Relaxed structures from a DFT study of C on Al's site next to Zr on Al's site in Al2O3 (R-3c)

They can include metastable forms, forms that only their symmetry keeps from distorting, and reference structures, such as a clean host or a free molecule. Many lattices were held, and may come from another functional. Learned potentials proposed many of the starting structures, and made any amorphous part.

A supercell with the defect (30 Al, 1 C, 48 O and 1 Zr atoms, charge +2), relaxed in r2SCAN:
80
Lattice="4.7596 8.2438 0 9.5191 0 0 4.7596 -2.7479 -8.6642" pbc="T T T"
Al 9.615 0.072 -8.426
Al 14.164 0.05 -8.425
Al 11.909 4 -8.425
Al 16.655 4.122 -8.424
O 5.46 -1.335 -7.616
O 12.553 -0.114 -7.568
O 8.006 0.058 -7.617
O 10.278 1.55 -7.568
O 12.855 2.687 -7.568
O 8.098 2.807 -7.573
O 15.035 3.946 -7.572
O 12.7 5.4 -7.616
O 17.312 5.614 -7.572
O 10.375 -1.378 -7.538
O 15.039 1.436 -7.539
O 10.271 4.067 -7.539
Al 7.225 1.42 -6.797
Al 14.27 5.397 -6.796
Al 9.432 5.55 -6.796
Al 11.896 1.374 -6.717
Al 11.841 -1.36 -6.256
Al 14.291 2.693 -6.256
Al 9.556 2.788 -6.256
O 4.009 -1.51 -5.388
C 7.136 -1.374 -5.394
O 8.434 -1.386 -5.379
O 6.498 -0.244 -5.379
O 11.129 0.123 -5.403
O 13.365 1.334 -5.402
O 8.584 1.402 -5.389
O 6.433 2.556 -5.412
O 11.197 2.663 -5.403
O 13.577 4.229 -5.389
O 8.844 4.294 -5.412
O 15.652 5.514 -5.412
O 11.236 5.752 -5.378
Al 7.136 4.122 -4.593
Al 4.69 -0.04 -4.525
Al 9.515 0.077 -4.526
Al 11.963 4.085 -4.526
Al 11.896 1.374 -4.073
Al 7.193 1.452 -4.018
Al 14.315 5.408 -4.017
Al 9.42 5.506 -4.017
O 5.521 1.217 -3.317
O 7.902 2.916 -3.256
O 5.708 4.062 -3.257
O 10.459 4.176 -3.318
O 7.798 5.388 -3.256
O 14.947 6.974 -3.318
O 3.284 -0.01 -3.238
O 8.038 0.023 -3.236
O 10.243 1.279 -3.237
O 12.64 2.854 -3.237
O 12.654 5.39 -3.235
O 10.234 6.954 -3.235
Al 4.787 2.708 -2.414
Al 9.535 2.795 -2.414
Al 7.086 6.863 -2.414
Al 11.896 6.87 -2.363
Al 4.764 -0.051 -1.919
Al 9.468 0.019 -1.92
Al 7.137 4.121 -1.913
Al 11.937 4.154 -1.919
O 1.583 -0.22 -1.148
O 6.399 -0.129 -1.076
O 4.154 1.483 -1.148
O 8.751 1.513 -1.112
O 6.247 2.745 -1.081
O 10.913 2.859 -1.146
O 4.072 4.027 -1.112
O 8.774 4.038 -1.081
O 6.39 5.581 -1.081
O 11.186 5.607 -1.077
O 8.589 6.824 -1.111
O 13.345 6.886 -1.076
Al 7.122 1.357 -0.244
Al 4.749 5.517 -0.244
Al 9.539 5.492 -0.244
Zr 2.376 1.374 -0.074

A supercell with the defect (30 Al, 1 C, 48 O and 1 Zr atoms, charge +2), relaxed in HSE06:
80
Lattice="4.7596 8.2438 0 9.5191 0 0 4.7596 -2.7479 -8.6642" pbc="T T T"
Al 14.163 0.05 -8.423
Al 9.615 0.073 -8.423
Al 11.91 3.999 -8.423
Al 16.655 4.122 -8.423
O 5.465 -1.338 -7.624
O 12.553 -0.115 -7.568
O 8.002 0.056 -7.624
O 10.278 1.551 -7.568
O 12.856 2.686 -7.568
O 8.099 2.807 -7.574
O 15.035 3.945 -7.572
O 12.7 5.405 -7.622
O 17.311 5.615 -7.573
O 10.375 -1.379 -7.539
O 15.04 1.436 -7.539
O 10.271 4.067 -7.539
Al 7.227 1.419 -6.801
Al 14.269 5.396 -6.8
Al 9.432 5.552 -6.801
Al 11.896 1.374 -6.718
Al 11.84 -1.36 -6.256
Al 14.292 2.692 -6.255
Al 9.556 2.789 -6.255
O 4.01 -1.51 -5.39
C 7.137 -1.374 -5.389
O 8.428 -1.386 -5.376
O 6.502 -0.25 -5.375
O 11.128 0.123 -5.402
O 13.365 1.333 -5.402
O 8.584 1.402 -5.39
O 6.434 2.555 -5.413
O 11.198 2.664 -5.402
O 13.576 4.23 -5.39
O 8.844 4.295 -5.413
O 15.651 5.514 -5.413
O 11.24 5.758 -5.375
Al 7.136 4.122 -4.595
Al 4.69 -0.041 -4.525
Al 9.514 0.078 -4.525
Al 11.964 4.085 -4.525
Al 11.896 1.374 -4.072
Al 7.193 1.453 -4.016
Al 14.315 5.408 -4.016
Al 9.42 5.505 -4.016
O 5.521 1.216 -3.317
O 7.902 2.917 -3.257
O 5.708 4.061 -3.257
O 10.46 4.176 -3.318
O 7.797 5.389 -3.256
O 14.945 6.974 -3.317
O 3.284 -0.01 -3.238
O 8.038 0.024 -3.234
O 10.242 1.279 -3.238
O 12.64 2.854 -3.238
O 12.655 5.389 -3.234
O 10.232 6.954 -3.234
Al 4.787 2.706 -2.415
Al 9.536 2.795 -2.414
Al 7.085 6.864 -2.414
Al 11.896 6.87 -2.363
Al 4.764 -0.052 -1.917
Al 9.467 0.019 -1.918
Al 7.137 4.121 -1.912
Al 11.938 4.154 -1.917
O 1.584 -0.217 -1.147
O 6.399 -0.13 -1.076
O 4.15 1.482 -1.148
O 8.75 1.514 -1.112
O 6.246 2.745 -1.08
O 10.915 2.856 -1.147
O 4.073 4.028 -1.113
O 8.774 4.037 -1.081
O 6.391 5.582 -1.081
O 11.187 5.607 -1.077
O 8.589 6.823 -1.111
O 13.344 6.887 -1.076
Al 7.122 1.356 -0.246
Al 4.749 5.518 -0.245
Al 9.539 5.492 -0.245
Zr 2.377 1.374 -0.079

A supercell with the defect (30 Al, 1 C, 48 O and 1 Zr atoms, charge +2), relaxed in PBEsol:
80
Lattice="4.7596 8.2438 0 9.5191 0 0 4.7596 -2.7479 -8.6642" pbc="T T T"
Al 14.168 0.05 -8.426
Al 9.613 0.069 -8.426
Al 11.908 4.003 -8.426
Al 16.655 4.122 -8.421
O 5.471 -1.332 -7.61
O 12.554 -0.116 -7.57
O 8.004 0.047 -7.611
O 10.276 1.55 -7.57
O 12.857 2.688 -7.57
O 8.098 2.804 -7.571
O 15.034 3.947 -7.569
O 12.691 5.408 -7.608
O 17.314 5.615 -7.57
O 10.377 -1.378 -7.539
O 15.038 1.437 -7.539
O 10.271 4.065 -7.539
Al 7.22 1.413 -6.795
Al 14.267 5.404 -6.794
Al 9.44 5.549 -6.794
Al 11.896 1.374 -6.72
Al 11.846 -1.361 -6.254
Al 14.289 2.698 -6.254
Al 9.553 2.784 -6.254
O 4.011 -1.511 -5.389
C 7.136 -1.373 -5.399
O 8.438 -1.391 -5.384
O 6.5 -0.238 -5.384
O 11.131 0.123 -5.403
O 13.363 1.336 -5.402
O 8.583 1.401 -5.389
O 6.432 2.553 -5.412
O 11.197 2.661 -5.403
O 13.577 4.23 -5.389
O 8.846 4.294 -5.412
O 15.651 5.516 -5.412
O 11.23 5.751 -5.384
Al 7.136 4.122 -4.6
Al 4.693 -0.038 -4.53
Al 9.515 0.074 -4.53
Al 11.96 4.087 -4.53
Al 11.896 1.374 -4.07
Al 7.192 1.45 -4.016
Al 14.313 5.41 -4.016
Al 9.422 5.506 -4.016
O 5.519 1.215 -3.315
O 7.902 2.919 -3.259
O 5.709 4.06 -3.259
O 10.463 4.175 -3.316
O 7.795 5.388 -3.259
O 14.945 6.977 -3.316
O 3.286 -0.01 -3.236
O 8.038 0.02 -3.238
O 10.242 1.278 -3.236
O 12.638 2.855 -3.236
O 12.651 5.391 -3.238
O 10.236 6.956 -3.238
Al 4.787 2.708 -2.417
Al 9.535 2.794 -2.416
Al 7.087 6.863 -2.417
Al 11.896 6.87 -2.366
Al 4.762 -0.05 -1.916
Al 9.47 0.02 -1.917
Al 7.136 4.121 -1.914
Al 11.937 4.151 -1.917
O 1.588 -0.217 -1.142
O 6.398 -0.13 -1.075
O 4.148 1.485 -1.142
O 8.751 1.515 -1.113
O 6.246 2.744 -1.084
O 10.913 2.853 -1.141
O 4.074 4.026 -1.113
O 8.776 4.038 -1.085
O 6.389 5.583 -1.085
O 11.187 5.607 -1.076
O 8.587 6.823 -1.112
O 13.344 6.887 -1.075
Al 7.122 1.356 -0.245
Al 4.749 5.518 -0.244
Al 9.539 5.492 -0.244
Zr 2.376 1.373 -0.073

A supercell with the defect (30 Al, 1 C, 48 O and 1 Zr atoms, charge +2), relaxed in RPBE:
80
Lattice="4.7596 8.2438 0 9.5191 0 0 4.7596 -2.7479 -8.6642" pbc="T T T"
Al 9.615 0.069 -8.425
Al 14.167 0.051 -8.424
Al 11.907 4.002 -8.424
Al 16.655 4.122 -8.421
O 5.468 -1.33 -7.606
O 12.555 -0.112 -7.569
O 8.008 0.049 -7.607
O 10.279 1.548 -7.569
O 12.853 2.687 -7.569
O 8.094 2.805 -7.569
O 15.036 3.951 -7.568
O 12.691 5.404 -7.605
O 17.316 5.611 -7.569
O 10.372 -1.378 -7.538
O 15.041 1.433 -7.537
O 10.273 4.069 -7.537
Al 7.22 1.412 -6.794
Al 14.267 5.405 -6.793
Al 9.441 5.549 -6.793
Al 11.896 1.374 -6.718
Al 11.845 -1.361 -6.254
Al 14.29 2.698 -6.253
Al 9.553 2.785 -6.253
O 4.008 -1.507 -5.388
C 7.136 -1.374 -5.406
O 8.442 -1.39 -5.393
O 6.497 -0.236 -5.393
O 11.128 0.119 -5.403
O 13.368 1.335 -5.402
O 8.588 1.402 -5.388
O 6.431 2.557 -5.412
O 11.195 2.665 -5.403
O 13.575 4.226 -5.388
O 8.843 4.291 -5.412
O 15.655 5.515 -5.411
O 11.23 5.747 -5.393
Al 7.136 4.122 -4.601
Al 4.693 -0.038 -4.529
Al 9.515 0.073 -4.53
Al 11.959 4.086 -4.53
Al 11.896 1.374 -4.07
Al 7.193 1.452 -4.016
Al 14.314 5.408 -4.016
Al 9.42 5.506 -4.016
O 5.522 1.217 -3.317
O 7.906 2.917 -3.258
O 5.706 4.058 -3.259
O 10.459 4.176 -3.318
O 7.795 5.392 -3.258
O 14.946 6.973 -3.317
O 3.281 -0.009 -3.235
O 8.034 0.021 -3.238
O 10.245 1.281 -3.235
O 12.64 2.851 -3.235
O 12.654 5.394 -3.238
O 10.238 6.952 -3.238
Al 4.787 2.706 -2.416
Al 9.536 2.796 -2.416
Al 7.085 6.864 -2.416
Al 11.896 6.87 -2.366
Al 4.762 -0.052 -1.916
Al 9.469 0.021 -1.917
Al 7.136 4.122 -1.914
Al 11.938 4.152 -1.917
O 1.583 -0.216 -1.142
O 6.397 -0.127 -1.075
O 4.15 1.481 -1.143
O 8.749 1.512 -1.112
O 6.251 2.743 -1.084
O 10.916 2.857 -1.142
O 4.071 4.029 -1.112
O 8.774 4.042 -1.084
O 6.387 5.579 -1.084
O 11.185 5.604 -1.076
O 8.591 6.823 -1.111
O 13.348 6.887 -1.075
Al 7.122 1.356 -0.244
Al 4.748 5.518 -0.243
Al 9.539 5.492 -0.243
Zr 2.377 1.373 -0.072
